Relaxed structures: I4/mmm MoSi2(001) on R-3m YOF(0001)

6 cells of MoSi2(001) on 5 of YOF(0001), with [010] along [10-10]; the film is strained by +2.5% and −1.3% in the plane and +0.2% along its normal. The learned potential PET-MAD placed the film on the substrate, for up to three pairs of terminations. DFT then relaxed up to 6 Å on each side of the interface, with the rest of the substrate held and the rest of the film rigid, and the same atoms of each slab alone.

The interface (30 F, 18 Mo, 30 O, 36 Si and 30 Y atoms), relaxed in r2SCAN+rVV10:
144
Lattice="0 6.5576 0 -9.4651 -3.2788 0 0 0 43.2" pbc="T T F"
F -7.569 -2.182 6.672
F -9.463 1.097 6.672
F -5.676 1.097 6.672
F -1.891 1.097 6.672
F -3.784 4.375 6.672
Y -5.679 -1.093 7.735
Y -7.572 2.186 7.735
Y -3.786 2.186 7.735
Y 0 2.185 7.735
Y -1.893 5.464 7.735
O -9.464 -3.279 8.306
O -7.571 0 8.306
O -3.784 0 8.306
O -5.678 3.279 8.306
O -1.891 3.279 8.306
O -5.679 -1.092 9.991
O -7.572 2.186 9.991
O -3.786 2.186 9.991
O 0.001 2.186 9.991
O -1.893 5.465 9.991
Y -7.573 0.001 10.553
Y -3.787 0 10.553
Y -0.001 0 10.553
Y -5.68 3.279 10.553
Y -1.894 3.279 10.553
F -7.572 -2.186 11.613
F -5.679 1.093 11.613
F -1.893 1.093 11.613
F -3.786 4.372 11.613
F 0 4.372 11.613
F -7.572 0 12.969
F -3.786 0 12.969
F 0 0 12.969
F -5.679 3.279 12.969
F -1.893 3.279 12.969
Y -7.572 -2.186 14.015
Y -5.679 1.093 14.015
Y -1.893 1.093 14.015
Y -3.786 4.372 14.015
Y 0 4.372 14.015
O -5.679 -1.093 14.571
O -7.572 2.186 14.571
O -3.786 2.186 14.571
O 0 2.186 14.571
O -1.893 5.465 14.571
O -7.572 -2.186 16.288
O -5.679 1.093 16.288
O -1.893 1.093 16.288
O -3.786 4.372 16.288
O 0 4.372 16.288
Y -5.679 -1.093 16.844
Y -7.572 2.186 16.844
Y -3.786 2.186 16.844
Y 0 2.186 16.844
Y -1.893 5.465 16.844
F -7.572 0 17.89
F -3.786 0 17.89
F 0 0 17.89
F -5.679 3.279 17.89
F -1.893 3.279 17.89
F -5.678 -1.103 19.243
F -1.894 5.455 19.243
F -9.453 -1.079 19.259
F -7.584 2.199 19.259
F -3.786 2.185 19.274
Y -7.614 0.003 20.322
Y -3.787 0.009 20.271
Y -9.424 3.282 20.322
Y -5.685 3.278 20.302
Y -1.888 3.279 20.302
O -5.735 1.065 20.836
O -1.838 1.065 20.835
O -7.537 -2.157 20.889
O -3.786 4.389 20.861
O -0.035 4.401 20.889
O -3.787 0.123 22.483
O -7.685 0.026 22.642
O -5.662 3.205 22.553
O -1.911 3.205 22.553
O -9.354 3.306 22.642
Y -5.691 1.052 23.079
Y -1.883 1.053 23.079
Y -3.786 4.398 23.095
Y -7.489 -2.17 23.196
Y -0.083 4.389 23.197
F -5.602 -1.085 23.775
F -1.971 5.473 23.776
F -3.787 2.157 24.401
F -7.271 2.204 24.458
F -0.308 2.205 24.464
Si -6.989 -1.214 26.244
Si -0.589 5.343 26.245
Si -3.788 -1.174 26.282
Si -3.788 2.07 26.326
Si -7.038 2.104 26.368
Si -0.538 2.091 26.368
Mo -5.385 0.476 27.469
Mo -2.194 0.468 27.47
Mo -5.367 3.706 27.494
Mo -2.208 3.699 27.492
Mo -8.524 -2.841 27.577
Mo -8.519 0.438 27.574
Si -6.947 -1.197 28.781
Si -3.789 -1.189 28.761
Si -6.923 2.091 28.845
Si -3.789 2.081 28.813
Si -0.654 2.09 28.845
Si -0.63 5.359 28.782
Si -8.523 -2.838 30.113
Si -8.52 0.441 30.112
Si -5.366 0.433 30.094
Si -2.211 0.433 30.095
Si -5.363 3.728 30.096
Si -2.215 3.728 30.096
Mo -6.944 -1.199 31.4
Mo -3.789 -1.199 31.4
Mo -6.944 2.08 31.4
Mo -3.789 2.08 31.4
Mo -0.634 2.08 31.4
Mo -0.634 5.359 31.4
Si -8.521 -2.838 32.668
Si -8.521 0.441 32.668
Si -5.367 0.441 32.668
Si -2.211 0.441 32.668
Si -5.367 3.72 32.668
Si -2.211 3.72 32.668
Si -6.943 -1.2 33.97
Si -3.788 -1.2 33.97
Si -6.943 2.078 33.97
Si -3.788 2.078 33.97
Si -0.633 2.078 33.97
Si -0.633 5.357 33.97
Mo -8.522 -2.841 35.224
Mo -8.522 0.438 35.224
Mo -5.367 0.438 35.224
Mo -2.212 0.438 35.224
Mo -5.367 3.717 35.224
Mo -2.212 3.717 35.224
Si -6.941 -1.203 36.457
Si -3.786 -1.203 36.457
Si -6.941 2.076 36.457
Si -3.786 2.076 36.457
Si -0.631 2.076 36.457
Si -0.631 5.355 36.457

The strained slab of I4/mmm MoSi2(001) alone (18 Mo and 36 Si atoms), relaxed in r2SCAN+rVV10:
54
Lattice="0 6.5576 0 -9.4651 -3.2788 0 0 0 24" pbc="T T F"
Si -6.947 -1.171 6.936
Si -3.792 -1.171 6.936
Si -6.947 2.108 6.936
Si -3.792 2.108 6.936
Si -0.637 2.108 6.936
Si -0.637 5.386 6.936
Mo -8.525 -2.811 8.125
Mo -8.524 0.468 8.125
Mo -5.37 0.468 8.125
Mo -2.215 0.468 8.125
Mo -5.37 3.747 8.125
Mo -2.215 3.747 8.125
Si -6.947 -1.171 9.411
Si -3.792 -1.171 9.411
Si -6.947 2.108 9.411
Si -3.792 2.108 9.411
Si -0.637 2.108 9.411
Si -0.637 5.386 9.411
Si -8.525 -2.811 10.702
Si -8.525 0.468 10.702
Si -5.37 0.468 10.702
Si -2.215 0.468 10.702
Si -5.37 3.747 10.702
Si -2.215 3.747 10.702
Mo -6.948 -1.171 12.003
Mo -3.793 -1.171 12.003
Mo -6.948 2.108 12.003
Mo -3.793 2.108 12.003
Mo -0.638 2.108 12.003
Mo -0.638 5.386 12.003
Si -8.526 -2.81 13.272
Si -8.526 0.469 13.272
Si -5.371 0.469 13.272
Si -2.216 0.469 13.272
Si -5.371 3.747 13.272
Si -2.216 3.747 13.272
Si -6.947 -1.173 14.574
Si -3.792 -1.173 14.574
Si -6.947 2.106 14.574
Si -3.792 2.106 14.574
Si -0.637 2.106 14.574
Si -0.637 5.385 14.574
Mo -8.526 -2.813 15.828
Mo -8.526 0.465 15.828
Mo -5.371 0.465 15.828
Mo -2.216 0.465 15.828
Mo -5.371 3.744 15.828
Mo -2.216 3.744 15.828
Si -6.945 -1.175 17.061
Si -3.79 -1.175 17.061
Si -6.945 2.104 17.061
Si -3.79 2.104 17.061
Si -0.635 2.104 17.061
Si -0.635 5.383 17.061
